Relaxed surfaces of Ta2TeSnO10 (P1)

Miller indices refer to the conventional cell with roughly a = 6.9 Å, b = 4.8 Å, c = 5.5 Å, alpha = 90.0°, beta = 102.5°, gamma = 110.5°. A slab's termination, or an adsorbate's site, needn't be the most stable one. Unless it was free, the lattice is the bulk crystal's, which may come from another functional.

A (100) slab (20 O, 2 Sn, 4 Ta and 2 Te atoms), relaxed in r2SCAN with the first 12 atoms held:
28
Lattice="4.8239 0 0 -0.0384 5.4692 0 0 0 26.3208" pbc="T T F"
O 0.48 0.567 11.404
O 4.671 3.291 11.398
Ta 1.371 2.158 11.652
Ta 3.721 4.869 11.699
O 2.199 3.859 12.541
O 2.943 1.167 12.59
O 0.496 2.181 13.731
O 4.559 5.037 13.749
Te 3.765 1.201 14.45
Sn 1.397 3.94 14.482
O 2.302 0.185 15.026
O 3.026 2.81 14.978
O 2.196 1.055 7.333
O 2.775 3.668 7.316
Te 1.406 2.605 8.102
Sn 3.589 5.332 8.143
O 4.642 1.615 8.322
O 0.461 4.24 8.337
O 2.046 2.46 9.895
O 3.003 5.208 10.046
O 4.601 0.962 16.143
O 0.701 3.698 16.319
Ta 4.024 0.896 17.958
O 2.586 2.128 18.012
Ta 1.321 3.629 18.04
O 2.799 4.871 18.072
O 0.366 5.107 18.831
O 0.166 2.316 18.856

A (010) slab (60 O, 6 Sn, 12 Ta and 6 Te atoms), relaxed in r2SCAN with the first 28 atoms held:
84
Lattice="5.4693 0 0 2.467 13.3703 0 0 0 27.5392" pbc="T T F"
Sn 5.432 3.014 11.997
O 5.199 5.008 11.982
Sn 3.93 9.699 11.997
O 3.698 11.694 11.982
O 5.345 0.916 12.085
O 3.844 7.601 12.085
O 2.648 0.713 12.783
O 6.616 7.398 12.783
O 1.67 3.224 13.009
O 5.638 9.909 13.009
Ta 4.843 6.286 13.233
Ta 3.341 12.971 13.233
O 4.29 2.924 13.689
O 2.789 9.61 13.689
O 3.258 5.681 14.012
O 7.226 12.366 14.012
Te 2.676 2.179 14.193
Te 6.644 8.864 14.193
O 5.999 5.477 14.591
O 4.498 12.162 14.591
O 1.037 1.239 14.724
O 5.005 7.924 14.724
O 3.645 0.968 15.413
O 2.144 7.653 15.413
Ta 2.114 5.4 15.523
Ta 6.082 12.086 15.523
O 2.426 3.539 15.557
O 6.394 10.224 15.557
O 5.612 2.751 7.422
O 5.173 6.544 7.35
O 4.113 9.437 7.421
O 3.668 13.229 7.351
Sn 5.558 4.663 7.904
Sn 4.056 11.35 7.903
O 2.649 2.459 8.392
O 6.619 9.143 8.392
Ta 0.974 1.353 8.518
O 1.916 5.009 8.455
Ta 4.946 8.039 8.514
O 5.885 11.692 8.453
O 4.324 4.626 9.38
O 3.373 7.473 9.448
O 2.824 11.308 9.381
O 4.874 0.788 9.453
Te 2.693 3.803 9.736
Te 6.661 10.489 9.737
O 2.084 0.487 9.959
O 6.051 7.171 9.958
O 0.979 2.989 10.183
O 4.949 9.671 10.183
Ta 3.671 0.425 10.9
Ta 2.173 7.11 10.89
O 3.634 2.626 10.968
O 2.426 5.231 11.029
O 2.133 9.31 10.968
O 6.393 11.915 11.03
Sn 3.883 8.03 16.464
O 3.669 10.009 16.473
Sn 5.382 1.402 16.59
O 7.798 12.664 16.559
O 5.088 3.379 16.707
O 3.82 5.967 16.677
O 1.112 5.797 17.316
O 5.113 12.315 17.305
O 5.569 8.406 17.523
O 1.605 1.555 17.717
Ta 3.261 11.367 17.66
Ta 4.841 4.691 17.982
O 7.059 10.609 18.209
O 4.21 1.08 18.31
O 2.83 7.822 18.346
Te 6.555 7.358 18.649
Te 2.59 0.332 18.826
O 3.191 4.317 18.81
O 4.214 10.238 19.083
O 3.455 12.733 19.109
O 5.778 3.678 19.303
O 5.321 6.249 19.429
Ta 5.908 10.448 19.615
Ta 2.03 3.341 19.978
O 5.904 12.288 20.046
O 6.467 8.652 20.132
O 2.419 1.469 20.322
O 2.119 4.116 21.507

A (01-1) slab (30 O, 3 Sn, 6 Ta and 3 Te atoms), relaxed in r2SCAN with the first 16 atoms held:
42
Lattice="6.8516 0 0 2.803 6.7049 0 0 0 26.2309" pbc="T T F"
O 5.915 2.522 11.057
O 1.979 2.601 11.567
O 4.117 4.672 11.8
O 6.781 4.817 12.24
O 8.947 6.619 12.498
Te 5.541 3.463 12.603
Sn 4.147 0.058 12.651
O 4.147 2.136 13.043
O 2.119 0.4 13.084
Ta 1.956 2.447 13.477
Ta 3.42 5.823 13.466
O 6.923 2.5 13.572
O 2.377 4.204 13.823
O 4.983 4.434 14.214
O 7.113 6.454 14.664
O 3.177 6.533 15.174
O 7.304 5.435 7.356
O 2.873 0.909 8.291
O 5.554 1.133 8.414
Te 7.108 6.446 8.803
O 7.653 2.845 8.859
Sn 5.686 2.957 9.123
O 5.42 4.985 9.249
O 3.619 3.305 9.37
Ta 2.131 1.95 9.737
O 8.58 5.419 9.774
Ta 3.556 5.238 10.034
O 1.105 0.325 10.169
O 3.827 0.502 10.585
O 2.481 1.835 15.327
O 5.194 2.058 15.84
Te 3.878 0.733 16.196
Sn 5.402 3.987 16.221
O 7.291 3.697 16.626
O 5.345 6.001 16.675
Ta 3.097 6.294 17.008
O 3.453 4.339 17.094
O 8.095 6.422 17.133
Ta 1.85 2.866 17.654
O 0.815 1.141 17.826
O 3.424 1.624 17.779
O 1.699 3.533 19.226

A (110) slab (40 O, 4 Sn, 8 Ta and 4 Te atoms), relaxed in r2SCAN with the first 24 atoms held:
56
Lattice="5.4693 0 0 -1.4673 9.4895 0 0 0 28.7157" pbc="T T F"
Ta 2.148 4.264 11.688
O 2.823 8.838 12.087
O -0.43 6.863 12.191
Te 1.208 7.942 12.173
O 2.177 6.296 12.667
O 3.844 4.223 12.911
Ta 4.843 2.519 13.292
O 1.147 3.712 13.427
O 3.258 1.616 13.687
Sn 3.93 6.108 13.835
O 0.959 8.486 14.022
O 0.53 1.16 14.098
O 0.168 5.81 14.825
O 3.698 7.868 14.775
Ta 2.114 0.648 14.88
O 2.789 5.222 15.28
O -0.464 3.247 15.383
Te 1.175 4.326 15.366
O 2.144 2.68 15.86
O 3.81 0.607 16.103
Ta 3.341 8.393 16.484
O 1.113 0.096 16.62
O 1.757 7.49 16.879
Sn 3.897 2.492 17.028
O 1.938 3.334 8.125
O 4.227 2.554 8.195
O -0.322 5.553 8.403
Sn 0.159 3.713 8.824
O 0.956 1.231 9.132
Te 2.711 1.876 9.123
O 3.634 0.344 9.458
O 4.018 7.951 9.574
Ta -0.629 6.424 10.078
O 1.122 7.208 10.379
O 3.318 5.232 10.549
Sn 5.402 0.166 10.647
O 0.542 4.46 10.663
O 2.628 2.639 10.833
O -0.294 1.991 11.539
O 0.205 9.446 11.626
O 0.884 4.882 17.151
O -0.978 7.038 17.317
O 3.305 4.091 18.053
O 0.077 2.428 18.188
Ta 0.643 6.579 18.161
O 3.468 9.272 18.422
O 2.653 1.561 18.463
Te 1.187 0.433 18.623
O 0.507 8.332 19.167
O 2.306 6.337 19.341
O -0.223 5.315 19.503
Ta 3.35 4.869 19.676
Ta 0.42 3.079 20.003
O 0.839 1.234 20.344
O 1.905 3.978 20.65
O 4.364 3.428 20.892
